Relaxed crystal structures

CaP (Fm-3m), relaxed in PBE:
{"group": "Fm-3m", "cell": {"a": 5.85}, "sites": [["Ca", "4a", 0, 0, 0], ["P", "4b", 0.5, 0.5, 0.5]]}

CaSiP (P-6m2), relaxed in PBE:
{"group": "P-6m2", "cell": {"a": 4.166, "c": 4.113}, "sites": [["Ca", "1a", 0, 0, 0], ["Si", "1d", "1/3", "2/3", 0.5], ["P", "1f", "2/3", "1/3", 0.5]]}

BaCaP2 (R-3m), relaxed in r2SCAN:
{"group": "R-3m", "cell": {"a": 4.667, "c": 18.646}, "sites": [["Ca", "3a", 0, 0, 0], ["Ba", "3b", 0, 0, 0.5], ["P", "6c", 0, 0, 0.2655]]}
